Relaxed point defects in GaTi3O12Tl9 (Pm)

Each is one defect in a periodic cell, named by the atoms that it adds and removes. Nearby atoms may have rearranged, and its site needn't be the most stable one. Unless it was free, the lattice is the bulk crystal's, which may come from another functional.

O in place of one Ga atom (Ga2O37Ti9Tl27, charge -2, atomic moments summing to 0.8 μB), loosely relaxed in r2SCAN:
75
Lattice="0.0512 0 -9.9313 0 -11.3454 0 -12.8778 0 -0.001" pbc="T T T"
Tl -9.948 -1.607 -9.764
Tl -9.941 -9.643 -9.673
Tl -9.252 -5.637 -9.732
Ga -11.872 -7.387 -9.552
Ga -11.869 -3.945 -9.597
O -12.341 -9.222 -9.259
O -12.316 -2.096 -9.33
O -12.553 -5.666 -9.083
O -2.665 -5.681 -8.987
O -2.469 -9.227 -8.889
O -2.463 -2.095 -8.883
Tl -4.945 -9.445 -8.463
Tl -5.067 -5.678 -8.454
Tl -4.936 -1.885 -8.468
O -10.615 -3.84 -8.082
O -10.635 -7.503 -8.011
O -10.415 -11.291 -7.805
Tl -1.813 -11.333 -7.366
Tl -8.269 -7.627 -7.367
Tl -8.255 -3.69 -7.356
Tl -8.16 -11.336 -7.266
Tl -1.914 -3.878 -7.256
Tl -1.918 -7.46 -7.237
O -4.338 -3.795 -6.954
O -4.247 -11.332 -6.932
O -4.339 -7.554 -6.938
Tl -11.658 -9.501 -6.755
Tl -11.617 -1.793 -6.812
Tl -11.468 -5.625 -6.576
O -8.676 -5.675 -5.814
O -8.759 -9.454 -5.67
O -8.774 -1.874 -5.653
O -5.621 -9.47 -5.361
O -5.598 -1.865 -5.361
Ti -5.024 -11.335 -5.282
Ti -5.059 -7.581 -5.262
O -5.566 -5.679 -5.275
Ti -5.051 -3.769 -5.277
Ti -7.455 -9.456 -4.49
Ti -7.466 -5.67 -4.52
O -6.903 -3.784 -4.486
Ti -7.431 -1.883 -4.508
O -6.907 -7.564 -4.415
O -6.889 -11.341 -4.309
O -3.769 -11.329 -4.014
O -3.818 -7.632 -3.989
O -3.811 -3.72 -4.002
Tl -1.14 -11.325 -3.426
Tl -10.691 -9.168 -3.301
Tl -1.209 -7.552 -3.306
Tl -1.192 -3.803 -3.289
Tl -10.548 -2.498 -3.301
O -8.259 -5.645 -2.865
O -8.265 -9.358 -2.843
Tl -10.846 -5.8 -2.836
O -8.162 -2.052 -2.839
Tl -4.48 -5.673 -2.435
O -10.249 -0.203 -2.41
Tl -4.245 -9.485 -2.301
Tl -4.229 -1.855 -2.324
O -1.921 -9.528 -1.961
O -2.252 -5.677 -2.028
O -1.899 -1.802 -1.972
Tl -7.582 -0.012 -1.561
Tl -7.357 -7.584 -1.502
Tl -7.255 -3.8 -1.479
O -11.14 -11.051 -1.44
O -10.679 -4.087 -1.068
O -10.617 -7.335 -0.973
O -0.79 -7.452 -0.61
O -0.819 -3.886 -0.589
Ti -1.46 -5.674 -0.339
Ti -1.23 -9.476 -0.196
Ti -1.234 -1.843 -0.204
O -1.099 -11.335 -0.059

O in place of one Ti atom (Ga3O37Ti8Tl27, charge -2), loosely relaxed in r2SCAN:
75
Lattice="0.0512 0 -9.9313 0 -11.3454 0 -12.8778 0 -0.001" pbc="T T T"
Tl -9.116 -5.863 -9.689
Tl -9.1 -1.746 -9.746
O -12.175 -9.451 -9.589
Tl -9.255 -9.456 -9.645
Ga -11.745 -7.525 -9.621
Ga -11.601 -3.773 -9.648
Ga -11.743 -0.038 -9.559
O -12.196 -5.618 -9.473
O -12.225 -1.942 -9.36
O -2.446 -5.547 -9.057
O -2.471 -9.435 -8.955
O -2.469 -2.024 -9.033
Tl -4.993 -9.453 -8.472
Tl -5.014 -5.614 -8.427
Tl -5.011 -1.966 -8.429
O -10.518 -3.799 -8.061
O -10.695 -11.282 -7.976
O -10.709 -7.583 -8.039
Tl -1.936 -7.477 -7.371
Tl -8.097 -3.764 -7.419
Tl -1.952 -0.07 -7.356
Tl -1.769 -3.792 -7.35
O -4.334 -7.527 -7.023
O -4.095 -3.789 -6.96
O -4.361 -0.047 -7.033
Tl -8.278 -11.173 -6.869
Tl -8.261 -7.783 -6.838
Tl -11.823 -9.402 -6.685
Tl -11.458 -1.933 -6.667
Tl -11.4 -5.64 -6.64
O -8.689 -5.551 -5.832
O -8.691 -1.965 -5.794
O -5.606 -5.585 -5.531
O -5.619 -1.989 -5.549
Ti -5.057 -11.324 -5.294
O -5.267 -9.464 -5.313
Ti -5.064 -7.602 -5.304
Ti -4.948 -3.782 -5.325
O -9.864 -8.675 -5.242
O -9.255 -9.848 -4.664
Ti -7.415 -5.606 -4.575
O -6.847 -7.417 -4.475
Ti -7.405 -1.963 -4.541
O -6.798 -0.177 -4.396
O -6.749 -3.786 -4.25
O -3.801 -7.431 -4.024
O -3.73 -3.776 -4.004
O -3.775 -0.149 -4.038
Tl -1.296 -7.554 -3.586
Tl -1.289 -0.029 -3.596
Tl -1.178 -3.765 -3.475
O -8.946 -9.579 -3.235
O -8.295 -5.648 -2.926
O -8.282 -1.942 -2.888
Tl -10.754 -5.659 -2.817
Tl -10.752 -1.936 -2.821
Tl -11.308 -9.475 -2.596
Tl -4.337 -9.458 -2.466
Tl -4.302 -5.649 -2.346
Tl -4.296 -1.914 -2.336
Tl -7.477 -7.831 -2.182
Tl -7.395 -11.155 -2.075
O -1.938 -5.705 -2.071
O -1.951 -9.476 -2.007
O -1.942 -1.832 -2.036
Tl -7.287 -3.819 -1.62
O -10.513 -7.509 -1.07
O -10.333 -3.727 -1.046
O -10.537 -0.113 -1.021
O -0.625 -3.766 -0.589
Ti -1.215 -5.622 -0.367
Ti -1.257 -9.454 -0.308
O -0.771 -7.536 -0.318
Ti -1.228 -1.925 -0.329
O -0.776 -0.023 -0.251

O in place of one Ti atom (Ga3O37Ti8Tl27, charge -4), loosely relaxed in r2SCAN:
75
Lattice="0.0512 0 -9.9313 0 -11.3454 0 -12.8778 0 -0.001" pbc="T T T"
Tl -9.234 -9.425 -9.866
Tl -9.042 -5.719 -9.702
Tl -9.069 -1.782 -9.68
O -12.142 -9.43 -9.576
Ga -11.643 -3.771 -9.568
Ga -11.754 -7.459 -9.482
Ga -11.748 -0.053 -9.514
O -12.36 -5.526 -9.295
O -12.339 -2.001 -9.319
O -2.569 -5.51 -9.216
O -2.564 -2.034 -9.227
O -2.465 -9.432 -9.035
Tl -5.057 -9.45 -8.546
Tl -5.138 -5.641 -8.522
Tl -5.139 -1.92 -8.521
O -10.553 -3.762 -7.973
O -10.853 -0.045 -7.876
O -10.917 -7.466 -7.81
Tl -2.044 -7.452 -7.454
Tl -1.925 -3.766 -7.457
Tl -2.041 -0.1 -7.46
Tl -8.177 -3.792 -7.241
O -4.454 -7.528 -7.106
O -4.262 -3.784 -7.114
O -4.455 -0.031 -7.12
Tl -8.551 -7.817 -6.886
Tl -8.486 -11.13 -6.831
Tl -11.989 -9.469 -6.639
Tl -11.581 -5.536 -6.558
Tl -11.552 -1.9 -6.549
O -8.719 -1.959 -5.661
O -8.752 -5.62 -5.648
O -5.655 -5.591 -5.571
O -5.65 -1.975 -5.587
O -10.005 -8.966 -5.383
Ti -5 -3.782 -5.415
Ti -5.073 -11.32 -5.341
O -5.274 -9.458 -5.346
Ti -5.089 -7.594 -5.334
O -9.866 -10.44 -5.129
Ti -7.409 -5.638 -4.474
Ti -7.393 -1.93 -4.467
O -6.755 -7.408 -4.322
O -6.711 -0.175 -4.286
O -3.728 -7.427 -4.158
O -6.727 -3.781 -4.219
O -3.668 -3.776 -4.216
O -3.695 -0.137 -4.189
Tl -1.116 -11.292 -3.687
Tl -1.14 -7.595 -3.673
Tl -1.03 -3.771 -3.497
Tl -10.72 -9.521 -2.977
Tl -10.671 -5.673 -2.752
O -8.22 -5.624 -2.788
Tl -10.671 -1.926 -2.772
O -8.228 -1.946 -2.792
Tl -4.194 -9.462 -2.582
Tl -4.178 -5.613 -2.485
Tl -4.164 -1.925 -2.493
O -8.559 -9.427 -2.224
O -1.817 -5.794 -2.173
O -1.801 -1.739 -2.177
O -1.791 -9.441 -2.067
Tl -7.112 -11.2 -1.889
Tl -7.073 -7.692 -1.9
Tl -7.128 -3.775 -1.588
O -10.374 -3.795 -0.962
O -10.5 -7.268 -0.861
O -10.513 -0.257 -0.916
O -0.674 -3.768 -0.732
Ti -1.241 -5.607 -0.411
Ti -1.231 -1.924 -0.415
Ti -1.182 -9.434 -0.33
O -0.751 -7.506 -0.252
O -0.756 -0.019 -0.24

O in place of one Ti atom (Ga3O37Ti8Tl27, charge -1, atomic moments summing to 0.9 μB), loosely relaxed in r2SCAN:
75
Lattice="0.0512 0 -9.9313 0 -11.3454 0 -12.8778 0 -0.001" pbc="T T T"
Tl -9.139 -5.776 -9.799
Tl -9.146 -1.81 -9.796
Tl -9.233 -9.458 -9.716
Ga -11.735 -7.526 -9.577
Ga -11.644 -3.78 -9.626
Ga -11.739 -0.037 -9.55
O -12.196 -9.452 -9.516
O -12.204 -5.635 -9.423
O -12.223 -1.928 -9.365
O -2.51 -9.44 -8.979
O -2.462 -5.578 -9.032
O -2.478 -1.991 -9.025
Tl -4.992 -9.455 -8.473
Tl -4.993 -5.621 -8.445
Tl -4.999 -1.949 -8.441
O -10.54 -3.787 -8.053
O -10.664 -11.288 -7.974
O -10.675 -7.609 -8.001
Tl -1.984 -7.506 -7.365
Tl -8.133 -3.772 -7.409
Tl -1.988 -0.05 -7.356
Tl -1.822 -3.787 -7.343
Tl -8.237 -11.257 -7.069
Tl -8.224 -7.673 -7.044
O -4.371 -7.52 -7.02
O -4.158 -3.79 -6.968
O -4.38 -0.048 -7.027
Tl -11.811 -9.433 -6.77
Tl -11.43 -5.631 -6.652
Tl -11.469 -1.942 -6.663
O -8.692 -5.597 -5.847
O -8.683 -1.911 -5.823
O -5.624 -5.599 -5.496
O -5.627 -1.975 -5.518
Ti -5.05 -11.32 -5.28
O -5.252 -9.463 -5.301
Ti -5.065 -7.605 -5.293
Ti -4.98 -3.784 -5.32
O -9.746 -8.775 -5.187
O -9.054 -9.76 -4.58
Ti -7.425 -5.635 -4.574
O -6.865 -7.451 -4.477
Ti -7.409 -1.929 -4.547
O -6.79 -0.151 -4.367
O -6.802 -3.784 -4.281
O -3.79 -7.421 -4.023
O -3.749 -3.778 -4.011
O -3.754 -0.156 -4.037
Tl -1.304 -7.534 -3.589
Tl -1.288 -0.03 -3.59
Tl -1.207 -3.777 -3.491
O -8.958 -9.561 -3.22
Tl -10.748 -5.669 -2.855
O -8.276 -5.668 -2.903
O -8.275 -1.927 -2.882
Tl -10.748 -1.93 -2.831
Tl -4.29 -9.456 -2.458
Tl -11.404 -9.447 -2.492
Tl -4.295 -5.65 -2.358
Tl -4.286 -1.914 -2.354
Tl -7.367 -7.784 -2.139
Tl -7.292 -11.226 -2.006
O -1.932 -9.461 -2.007
O -1.949 -5.706 -2.045
O -1.943 -1.849 -2.032
Tl -7.226 -3.802 -1.652
O -10.539 -7.535 -1.062
O -10.373 -3.754 -1.033
O -10.547 -0.056 -1.03
O -0.654 -3.777 -0.52
Ti -1.273 -9.452 -0.298
O -0.758 -7.546 -0.3
Ti -1.23 -5.641 -0.34
Ti -1.237 -1.916 -0.322
O -0.766 -0.015 -0.266

O in place of one Ti atom (Ga3O37Ti8Tl27, charge -3, atomic moments summing to 0.8 μB), loosely relaxed in r2SCAN:
75
Lattice="0.0512 0 -9.9313 0 -11.3454 0 -12.8778 0 -0.001" pbc="T T T"
Tl -9.144 -9.432 -9.85
Tl -9.049 -5.717 -9.777
Tl -9.053 -1.845 -9.783
Ga -11.649 -3.77 -9.569
O -12.162 -9.429 -9.478
Ga -11.74 -7.469 -9.478
Ga -11.73 -0.049 -9.466
O -12.315 -5.557 -9.3
O -12.293 -1.969 -9.312
O -2.543 -5.531 -9.18
O -2.535 -1.995 -9.178
O -2.489 -9.437 -9.045
Tl -5.059 -9.448 -8.55
Tl -5.115 -5.629 -8.542
Tl -5.112 -1.93 -8.541
O -10.558 -3.764 -7.979
O -10.874 -7.493 -7.801
O -10.855 -0.005 -7.794
Tl -2.075 -7.446 -7.438
Tl -1.924 -3.765 -7.436
Tl -2.067 -0.088 -7.439
Tl -8.183 -3.803 -7.278
O -4.465 -7.517 -7.114
O -4.263 -3.783 -7.107
O -4.46 -0.043 -7.121
Tl -8.418 -11.225 -6.992
Tl -8.513 -7.772 -6.949
Tl -12.052 -9.421 -6.778
Tl -11.58 -5.537 -6.569
Tl -11.552 -1.954 -6.557
O -8.758 -5.633 -5.689
O -8.729 -1.957 -5.711
O -5.664 -5.593 -5.562
O -5.658 -1.974 -5.572
O -5.264 -9.455 -5.359
Ti -5.007 -3.782 -5.412
Ti -5.083 -11.317 -5.344
O -9.956 -9.114 -5.286
Ti -5.093 -7.592 -5.34
O -9.598 -10.384 -4.987
Ti -7.421 -5.646 -4.499
Ti -7.411 -1.923 -4.501
O -6.784 -7.422 -4.358
O -6.762 -0.153 -4.351
O -3.737 -7.416 -4.159
O -6.757 -3.782 -4.244
O -3.681 -3.776 -4.207
O -3.723 -0.144 -4.171
Tl -1.159 -11.298 -3.665
Tl -1.166 -7.583 -3.654
Tl -1.07 -3.764 -3.511
Tl -10.686 -5.666 -2.782
O -8.241 -5.63 -2.814
Tl -10.684 -1.889 -2.792
O -8.25 -1.936 -2.825
Tl -10.86 -9.48 -2.697
Tl -4.207 -9.454 -2.567
Tl -4.182 -5.617 -2.479
Tl -4.176 -1.921 -2.476
O -8.622 -9.418 -2.233
O -1.813 -9.445 -2.054
O -1.814 -5.76 -2.147
O -1.807 -1.761 -2.142
Tl -7.131 -11.184 -1.947
Tl -7.093 -7.697 -1.934
Tl -7.091 -3.778 -1.649
O -10.38 -3.788 -0.976
O -10.51 -7.342 -0.89
O -10.491 -0.171 -0.874
O -0.654 -3.763 -0.648
Ti -1.225 -5.616 -0.39
Ti -1.215 -1.907 -0.388
Ti -1.2 -9.436 -0.321
O -0.737 -7.518 -0.264
O -0.726 -0.007 -0.248

O in place of one Tl atom (Ga3O37Ti9Tl26, charge +1), relaxed in r2SCAN:
75
Lattice="0.0512 0 -9.9313 0 -11.3454 0 -12.8778 0 -0.001" pbc="T T T"
Ga -11.771 -0.005 -9.907
Ga -11.654 -3.669 -9.654
Ga -11.653 -7.687 -9.647
Tl -9.321 -5.673 -9.558
O -12.252 -9.565 -9.433
O -12.256 -1.794 -9.445
O -2.48 -9.5 -8.866
O -2.293 -5.677 -8.876
O -2.482 -1.855 -8.868
O -10.228 -0.027 -8.719
Tl -4.97 -9.461 -8.412
Tl -4.87 -5.672 -8.39
Tl -4.972 -1.886 -8.412
O -10.762 -7.456 -8.018
O -10.754 -3.895 -8.029
Tl -8.049 -11.344 -7.475
Tl -8.273 -7.735 -7.377
Tl -8.267 -3.614 -7.374
Tl -1.861 -7.579 -7.243
Tl -1.858 -3.772 -7.246
Tl -1.958 -0.004 -7.151
Tl -11.438 -9.6 -6.956
Tl -11.436 -1.748 -6.967
O -4.292 -7.574 -6.855
O -4.29 -3.766 -6.851
O -4.356 -0.001 -6.843
Tl -11.388 -5.67 -6.448
O -8.742 -5.676 -5.959
O -8.853 -9.411 -5.701
O -8.848 -1.925 -5.709
O -5.688 -5.672 -5.345
Ti -5.136 -11.343 -5.192
O -5.681 -9.443 -5.238
Ti -5.1 -7.56 -5.221
Ti -5.1 -3.783 -5.219
O -5.679 -1.899 -5.231
Ti -7.564 -5.672 -4.615
Ti -7.575 -9.475 -4.468
Ti -7.576 -1.867 -4.468
O -7.049 -11.344 -4.442
O -6.999 -7.545 -4.4
O -7.003 -3.798 -4.405
O -3.903 -11.34 -3.894
O -3.886 -7.517 -3.911
O -3.889 -3.828 -3.905
Tl -1.399 -7.583 -3.488
Tl -1.403 -3.768 -3.488
Tl -10.847 -9.348 -3.439
Tl -10.853 -1.979 -3.446
Tl -1.353 -0.003 -3.273
O -8.426 -5.671 -2.973
O -8.459 -9.361 -2.865
O -8.464 -1.982 -2.869
Tl -10.896 -5.667 -2.723
Tl -4.48 -1.856 -2.25
Tl -4.479 -9.483 -2.25
Tl -4.322 -5.674 -2.236
O -2.103 -9.315 -1.9
O -1.962 -5.68 -1.909
O -2.107 -2.038 -1.902
Tl -7.304 -7.456 -1.717
Tl -7.304 -3.884 -1.719
O -10.763 -11.342 -1.564
O -10.29 -8.032 -0.96
O -10.299 -3.324 -0.976
Tl -9.238 -9.813 -0.655
Tl -9.251 -1.54 -0.651
O -0.854 -0.004 -0.533
Ti -1.14 -5.678 -0.295
O -7.862 -0.008 -0.33
Ti -1.322 -9.458 -0.245
O -0.678 -7.576 -0.189
O -11.884 -5.677 -0.186
O -0.681 -3.781 -0.194
Ti -1.324 -1.897 -0.248

O in place of one Tl atom (Ga3O37Ti9Tl26, charge -1), loosely relaxed in r2SCAN:
75
Lattice="0.0512 0 -9.9313 0 -11.3454 0 -12.8778 0 -0.001" pbc="T T T"
Ga -11.607 -11.317 -9.788
Ga -11.782 -3.817 -9.681
O -12.128 -9.452 -9.58
Ga -11.641 -7.562 -9.647
Tl -9.309 -2.142 -9.637
O -12.181 -1.898 -9.597
O -12.265 -5.661 -9.38
O -2.423 -1.847 -8.864
O -2.37 -9.449 -8.845
O -2.462 -5.707 -8.83
Tl -4.945 -9.4 -8.466
Tl -4.951 -5.639 -8.382
Tl -4.95 -1.912 -8.395
O -10.461 -0.111 -8.293
O -10.574 -3.696 -8.172
O -10.658 -7.52 -8.028
Tl -8.049 -11.13 -7.812
Tl -8.299 -7.55 -7.53
Tl -8.111 -3.91 -7.292
Tl -1.884 -11.335 -7.205
Tl -1.884 -7.566 -7.183
Tl -1.876 -3.759 -7.223
O -4.333 -11.332 -6.935
Tl -11.358 -9.536 -6.834
O -4.31 -7.451 -6.83
O -4.283 -3.792 -6.786
Tl -11.503 -5.617 -6.74
Tl -11.378 -1.808 -6.734
O -8.799 -9.383 -5.953
O -8.8 -1.946 -5.888
O -8.832 -5.68 -5.778
O -5.7 -9.415 -5.378
O -5.717 -1.862 -5.374
Ti -5.149 -11.301 -5.305
Ti -5.147 -7.525 -5.218
O -5.699 -5.628 -5.196
Ti -5.139 -3.748 -5.177
Ti -7.614 -9.424 -4.652
Ti -7.583 -1.826 -4.646
O -7.047 -11.302 -4.526
O -7.054 -7.562 -4.459
Ti -7.612 -5.683 -4.482
O -7.055 -3.718 -4.396
O -3.914 -11.306 -4.015
O -3.939 -7.567 -3.901
O -3.975 -3.697 -3.827
Tl -1.303 -11.311 -3.399
Tl -1.374 -7.545 -3.4
Tl -1.427 -3.796 -3.363
O -8.516 -9.484 -3.029
Tl -10.89 -5.661 -2.994
O -8.415 -5.583 -2.87
Tl -11.002 -2.079 -2.906
O -8.44 -1.741 -2.939
Tl -10.994 -9.232 -2.756
Tl -4.416 -9.481 -2.284
Tl -4.412 -1.731 -2.253
Tl -4.45 -5.714 -2.23
O -2.056 -9.449 -1.917
O -2.103 -5.711 -1.887
O -2.065 -1.843 -1.93
Tl -7.236 -3.712 -1.757
Tl -8.366 -11.34 -1.698
O -10.652 -0.078 -1.448
Tl -7.425 -8.063 -1.281
O -10.534 -7.359 -1.162
O -10.61 -3.851 -1.178
O -0.718 -11.33 -0.369
Ti -1.231 -9.446 -0.258
O -0.723 -7.561 -0.342
O -0.834 -3.789 -0.348
Ti -1.262 -1.862 -0.263
O -7.475 -10.25 -0.243
Ti -1.297 -5.698 -0.217
Tl -9.209 -5.653 -0.127

O in place of one Tl atom (Ga3O37Ti9Tl26, charge -3), relaxed in r2SCAN:
75
Lattice="0.0512 0 -9.9313 0 -11.3454 0 -12.8778 0 -0.001" pbc="T T T"
Tl -9.222 -2 -9.926
Ga -11.635 -7.565 -9.654
Ga -11.641 -0.004 -9.651
O -12.123 -9.456 -9.644
O -7.988 -9.456 -9.57
Ga -11.776 -3.786 -9.635
O -12.278 -5.649 -9.43
O -12.278 -1.921 -9.427
O -2.515 -5.704 -8.963
O -2.517 -1.865 -8.963
O -2.334 -9.451 -8.857
Tl -4.993 -9.45 -8.504
Tl -5.066 -5.671 -8.452
Tl -5.064 -1.895 -8.457
O -10.607 -3.782 -8.116
O -10.69 -7.541 -8.03
O -10.693 -0.024 -8.028
Tl -8.252 -11.142 -7.752
Tl -8.251 -7.766 -7.757
Tl -1.933 -7.538 -7.267
Tl -8.201 -3.793 -7.323
Tl -1.949 -3.783 -7.327
Tl -1.937 -0.024 -7.269
O -4.378 -7.525 -6.938
O -4.364 -3.779 -6.937
O -4.386 -0.033 -6.944
Tl -11.392 -9.451 -6.66
Tl -11.445 -5.66 -6.673
Tl -11.441 -1.9 -6.669
O -8.869 -9.447 -5.879
O -8.911 -2.021 -5.768
O -8.92 -5.545 -5.749
O -5.71 -9.451 -5.367
Ti -5.182 -7.552 -5.292
O -5.689 -5.659 -5.324
Ti -5.133 -3.779 -5.264
O -5.686 -1.899 -5.32
Ti -5.184 -0.004 -5.297
Ti -7.624 -9.451 -4.614
O -7.069 -7.557 -4.563
Ti -7.639 -5.678 -4.554
Ti -7.64 -1.883 -4.561
O -7.073 -0.001 -4.572
O -6.984 -3.779 -4.434
O -3.923 -11.315 -4.011
O -3.926 -7.584 -4.002
O -3.873 -3.783 -3.996
Tl -1.288 -11.31 -3.459
Tl -1.29 -7.601 -3.456
Tl -1.284 -3.783 -3.437
Tl -10.871 -5.659 -2.954
O -8.323 -9.456 -2.919
O -8.423 -5.586 -2.919
O -8.435 -1.968 -2.931
Tl -10.879 -1.927 -2.945
Tl -10.753 -9.467 -2.496
Tl -4.407 -9.451 -2.356
Tl -4.371 -5.714 -2.331
Tl -4.369 -1.839 -2.346
O -2.043 -9.46 -1.95
O -1.988 -5.729 -2.009
O -1.986 -1.837 -2.007
Tl -7.21 -3.77 -1.801
Tl -7.424 -11.096 -1.255
Tl -7.418 -7.821 -1.255
O -10.623 -3.786 -1.152
O -10.518 -7.312 -1.148
O -10.523 -0.262 -1.144
O -0.73 -7.564 -0.356
O -0.836 -3.783 -0.402
Ti -1.208 -9.454 -0.286
Ti -1.276 -5.694 -0.29
Ti -1.277 -1.872 -0.289
O -0.733 -0.002 -0.346
Tl -9.264 -5.569 -0.013

O in place of one Tl atom (Ga3O37Ti9Tl26, charge -2, atomic moments summing to 0.8 μB), loosely relaxed in r2SCAN:
75
Lattice="0.0512 0 -9.9313 0 -11.3454 0 -12.8778 0 -0.001" pbc="T T T"
Tl -9.215 -2.039 -9.87
Tl -9.25 -5.498 -9.82
O -12.101 -9.452 -9.652
Ga -11.596 -7.575 -9.705
Ga -11.784 -3.768 -9.645
Ga -11.641 -0.003 -9.645
O -7.9 -9.49 -9.474
O -12.219 -5.657 -9.501
O -12.269 -1.906 -9.418
O -2.514 -1.853 -8.956
O -2.468 -5.721 -8.94
O -2.301 -9.435 -8.849
Tl -4.971 -9.459 -8.523
Tl -5.014 -5.669 -8.463
Tl -5.033 -1.893 -8.44
O -10.627 -7.506 -8.086
O -10.594 -3.786 -8.136
O -10.743 -11.339 -7.984
Tl -8.408 -11.089 -7.779
Tl -8.207 -7.661 -7.64
Tl -8.146 -3.814 -7.291
Tl -1.932 -3.776 -7.317
Tl -1.912 -0.014 -7.263
Tl -1.924 -7.541 -7.236
O -4.372 -7.518 -6.935
O -4.354 -3.788 -6.909
O -4.365 -0.042 -6.931
Tl -11.431 -9.377 -6.68
Tl -11.456 -5.664 -6.697
Tl -11.438 -1.922 -6.648
O -8.838 -9.478 -5.944
O -8.821 -1.889 -5.922
O -8.936 -5.569 -5.705
O -5.703 -9.458 -5.373
Ti -5.169 -7.564 -5.294
O -5.696 -5.671 -5.294
O -5.672 -1.897 -5.293
Ti -5.151 -0.001 -5.283
Ti -5.136 -3.786 -5.246
Ti -7.623 -9.464 -4.64
O -7.078 -7.583 -4.568
Ti -7.627 -1.859 -4.612
O -7.049 -11.338 -4.547
Ti -7.62 -5.695 -4.543
O -7.024 -3.776 -4.473
O -3.904 -11.306 -3.992
O -3.915 -7.591 -4.006
O -3.904 -3.796 -3.95
Tl -1.299 -11.307 -3.453
Tl -1.288 -7.597 -3.435
Tl -1.31 -3.787 -3.434
O -8.424 -9.483 -2.983
O -8.476 -1.958 -3.009
Tl -10.827 -5.659 -2.94
O -8.341 -5.667 -2.869
Tl -10.919 -1.897 -2.9
Tl -10.877 -9.545 -2.535
Tl -4.424 -9.431 -2.336
Tl -4.389 -5.742 -2.323
Tl -4.362 -1.832 -2.325
O -2.018 -5.715 -1.99
O -1.996 -1.847 -1.994
O -2.065 -9.458 -1.94
Tl -7.231 -3.75 -1.82
Tl -7.479 -11.199 -1.427
Tl -7.848 -7.864 -1.293
O -10.433 -7.4 -1.189
O -10.601 -3.746 -1.146
O -10.458 -0.251 -1.093
O -0.715 -11.342 -0.364
O -0.689 -7.563 -0.404
O -0.828 -3.78 -0.379
Ti -1.198 -9.447 -0.293
Ti -1.259 -5.7 -0.296
Ti -1.279 -1.864 -0.284

Ga in place of one O atom (Ga4O35Ti9Tl27, charge +1), loosely relaxed in r2SCAN:
75
Lattice="0.0512 0 -9.9313 0 -11.3454 0 -12.8778 0 -0.001" pbc="T T T"
Tl -9.268 -5.746 -9.791
Tl -9.193 -1.839 -9.819
Tl -9.194 -9.422 -9.748
Ga -11.759 -7.578 -9.668
Ga -11.707 -3.765 -9.612
O -12.372 -9.484 -9.468
O -12.156 -5.634 -9.428
O -12.321 -1.522 -9.338
O -2.65 -9.417 -9.208
O -2.556 -1.709 -9.063
O -2.491 -5.594 -8.991
Tl -5.135 -9.448 -8.567
Tl -4.995 -5.598 -8.584
Tl -5.062 -1.815 -8.564
O -10.591 -7.67 -8.17
O -10.756 -3.239 -8.074
Ga -11.668 -1.587 -7.455
Tl -1.987 -11.212 -7.353
Tl -2.037 -7.592 -7.43
Tl -8.102 -3.761 -7.32
Tl -1.949 -3.67 -7.325
Tl -8.173 -7.519 -7.236
Tl -8.355 -0.027 -7.227
O -4.427 -7.538 -7.061
O -4.4 -11.311 -7.012
O -4.386 -3.715 -7.035
Tl -11.395 -9.807 -6.772
Tl -11.74 -6.487 -6.505
O -8.8 -9.374 -5.693
O -8.798 -5.564 -5.692
O -8.797 -2.014 -5.652
Tl -11.044 -3.537 -5.463
Ti -5.107 -7.501 -5.364
O -5.696 -5.62 -5.427
O -5.671 -1.875 -5.364
Ti -5.115 -11.32 -5.338
O -5.648 -9.413 -5.338
Ti -5.075 -3.755 -5.344
Ti -7.485 -9.414 -4.499
Ti -7.511 -5.626 -4.471
Ti -7.486 -1.889 -4.455
O -6.962 -11.323 -4.411
O -6.93 -7.51 -4.409
O -6.888 -3.761 -4.305
O -3.803 -7.448 -4.151
O -3.829 -11.331 -4.095
O -3.755 -3.779 -4.146
Tl -1.26 -7.4 -3.661
Tl -1.243 -3.741 -3.592
Tl -1.276 -11.299 -3.53
Tl -10.677 -9.31 -3.007
Tl -10.723 -1.745 -2.858
O -8.211 -9.392 -2.815
O -8.288 -5.66 -2.798
Tl -10.795 -5.627 -2.789
O -8.253 -1.855 -2.787
Tl -4.316 -9.365 -2.504
Tl -4.335 -1.888 -2.468
Tl -4.224 -5.609 -2.409
O -2.003 -9.178 -2.186
O -2.041 -2.039 -2.05
O -1.876 -5.52 -1.982
Tl -7.121 -11.295 -1.616
Tl -7.136 -7.534 -1.593
Tl -7.194 -3.775 -1.598
O -10.513 -11.245 -1.211
O -10.544 -7.586 -1.114
O -10.52 -3.634 -1.051
O -0.89 -11.255 -0.826
Ti -1.387 -9.342 -0.463
Ti -1.353 -1.801 -0.371
O -0.775 -7.489 -0.314
Ti -1.231 -5.576 -0.273
O -0.702 -3.638 -0.189
Ga -11.984 -11.175 -0.148
